Relaxed structures: R-3m KErS2(10-14) on Fm-3m SrF2(110)

2 cells of KErS2(10-14) on 3 of SrF2(110), with [1-210] along [1-10]; the film is strained by +2.6% and +0.7% in the plane and −0.3% along its normal. The learned potential PET-MAD placed the film on the substrate, for up to three pairs of terminations. DFT then relaxed up to 6 Å on each side of the interface, with the rest of the substrate held and the rest of the film rigid, and the same atoms of each slab alone.

The interface (14 Er, 54 F, 14 K, 28 S and 27 Sr atoms), relaxed in r2SCAN+rVV10:
137
Lattice="4.0827 0 0 0 17.3216 0 0 0 50.4" pbc="T T F"
F 2.042 1.354 6.847
F 2.042 4.419 6.839
F 2.042 7.127 6.847
F 2.042 10.193 6.839
F 2.042 12.901 6.847
F 2.042 15.967 6.839
Sr 0 0 6.975
Sr 0 5.774 6.975
Sr 0 11.547 6.975
Sr 2.04 2.887 8.799
Sr 2.04 8.661 8.799
Sr 2.04 14.435 8.799
F 0.001 1.447 8.887
F 0.001 4.326 8.885
F 0.001 7.221 8.887
F 0.001 10.1 8.885
F 0.001 12.995 8.887
F 0.001 15.874 8.885
Sr 4.082 0 10.923
F 2.042 1.446 10.889
F 2.042 4.326 10.888
Sr 4.082 5.774 10.923
F 2.042 7.22 10.889
F 2.042 10.1 10.888
Sr 4.082 11.548 10.923
F 2.042 12.993 10.889
F 2.042 15.874 10.888
F 0 1.444 12.945
Sr 2.041 2.887 12.945
F 0 4.33 12.945
F 0 7.217 12.945
Sr 2.041 8.661 12.945
F 0 10.104 12.945
F 0 12.991 12.945
Sr 2.041 14.435 12.945
F 0 15.878 12.945
Sr 0 0 14.986
F 2.041 1.444 14.986
F 2.041 4.33 14.986
Sr 0 5.774 14.986
F 2.041 7.217 14.986
F 2.041 10.104 14.986
Sr 0 11.548 14.986
F 2.041 12.991 14.986
F 2.041 15.878 14.986
F 0 1.444 17.027
Sr 2.041 2.887 17.027
F 0 4.33 17.027
F 0 7.217 17.027
Sr 2.041 8.661 17.027
F 0 10.104 17.027
F 0 12.991 17.027
Sr 2.041 14.435 17.027
F 0 15.878 17.027
Sr 0 11.533 19.035
F 2.042 12.957 19.023
F 2.042 15.906 19.028
Sr 0 0.033 19.053
F 2.042 1.479 19.142
F 2.042 4.31 19.115
Sr 0 5.761 19.055
F 2.042 7.219 19.055
F 2.042 10.102 19.08
F 0 7.267 21.004
F 0.001 12.97 21.041
Sr 2.042 14.396 21.044
F 0.001 15.818 20.97
F 0 4.351 21.121
Sr 2.042 8.652 21.117
F 0 1.472 21.21
F 0 10.112 21.163
Sr 2.042 2.951 21.272
F 2.042 7.155 22.921
Sr 0.001 5.904 23.042
F 2.042 15.841 22.963
Sr 0.001 17.152 22.995
Sr 0.001 11.593 23.064
F 2.042 12.926 23.064
F 2.042 4.475 23.192
F 2.042 1.261 23.62
F 2.042 10.117 23.563
K 2.042 14.197 25.509
S 0.001 7.839 25.569
Er 2.042 9.601 25.76
S 0.001 16.714 25.8
Er 2.042 1.213 25.883
K 2.042 5.367 25.881
S 0.001 11.542 25.945
S 0.001 3.036 25.974
S 2.043 9.787 28.477
S 2.043 1.196 28.567
Er 0.001 3.009 28.711
K 0.001 7.331 28.698
Er 0.002 11.635 28.673
K 0.002 15.979 28.729
S 2.043 4.867 28.904
S 2.043 13.48 28.852
S 0.002 2.934 31.398
S 0.002 11.595 31.398
K 2.042 0.513 31.595
Er 2.042 4.843 31.595
K 2.042 9.174 31.595
Er 2.042 13.504 31.595
S 0 6.753 31.794
S 0 15.414 31.794
S 2.043 4.79 34.302
S 2.043 13.45 34.302
K 0.001 2.369 34.499
Er 0.001 6.699 34.499
K 0.001 11.029 34.499
Er 0.001 15.36 34.499
S 2.041 8.609 34.698
S 2.041 17.27 34.698
S 0.002 6.645 37.206
S 0.002 15.306 37.206
K 2.042 4.224 37.403
Er 2.042 8.555 37.403
K 2.042 12.885 37.403
Er 2.042 17.215 37.403
S 0 1.804 37.602
S 0 10.465 37.602
S 2.042 8.566 40.177
S 2.042 17.227 40.177
Er 0 1.754 40.36
S 2.041 3.663 40.433
K 0.002 6.145 40.352
Er 0 10.415 40.36
S 2.041 12.324 40.433
K 0.002 14.806 40.352
S 0.002 1.884 43.103
Er 2.04 3.798 43.068
S 0.002 10.545 43.103
Er 2.04 12.459 43.068
S 0.001 5.526 43.437
K 2.047 8.033 43.436
S 0.001 14.186 43.437
K 2.047 16.694 43.436

The strained slab of R-3m KErS2(10-14) alone (14 Er, 14 K and 28 S atoms), relaxed in r2SCAN+rVV10:
56
Lattice="4.0827 0 0 0 17.3216 0 0 0 32" pbc="T T F"
K 2.049 5.461 7.104
S 0.006 8.018 7.126
K 2.05 14.122 7.104
S 0.007 16.678 7.126
Er 2.048 1.058 7.514
S 0.006 2.939 7.467
Er 2.048 9.719 7.515
S 0.007 11.6 7.467
S 2.048 1.185 10.099
S 2.048 9.846 10.099
Er 0.006 3.066 10.182
K 0.007 7.334 10.185
Er 0.006 11.727 10.182
K 0.006 15.995 10.185
S 2.048 4.887 10.364
S 2.048 13.548 10.364
S 0.007 2.993 12.903
S 0.007 11.654 12.903
K 2.047 0.572 13.1
Er 2.047 4.903 13.099
K 2.047 9.233 13.1
Er 2.047 13.563 13.099
S 0.005 6.813 13.299
S 0.005 15.474 13.299
S 2.048 4.849 15.807
S 2.048 13.51 15.807
K 0.006 2.428 16.004
Er 0.006 6.758 16.003
K 0.006 11.089 16.004
Er 0.006 15.419 16.003
S 2.046 0.008 16.203
S 2.046 8.669 16.203
S 0.007 6.705 18.711
S 0.007 15.366 18.711
K 2.047 4.284 18.908
Er 2.047 8.614 18.907
K 2.047 12.945 18.908
Er 2.047 17.275 18.907
S 0.005 1.864 19.107
S 0.005 10.525 19.107
S 2.047 8.626 21.681
S 2.047 17.287 21.681
Er 0.005 1.814 21.865
S 2.045 3.723 21.938
K 0.007 6.205 21.857
Er 0.005 10.474 21.865
S 2.045 12.383 21.938
K 0.007 14.865 21.857
S 0.007 1.944 24.607
Er 2.045 3.858 24.573
S 0.007 10.605 24.607
Er 2.045 12.519 24.573
S 0.006 5.585 24.942
K 2.051 8.093 24.941
S 0.006 14.246 24.942
K 2.051 16.753 24.941
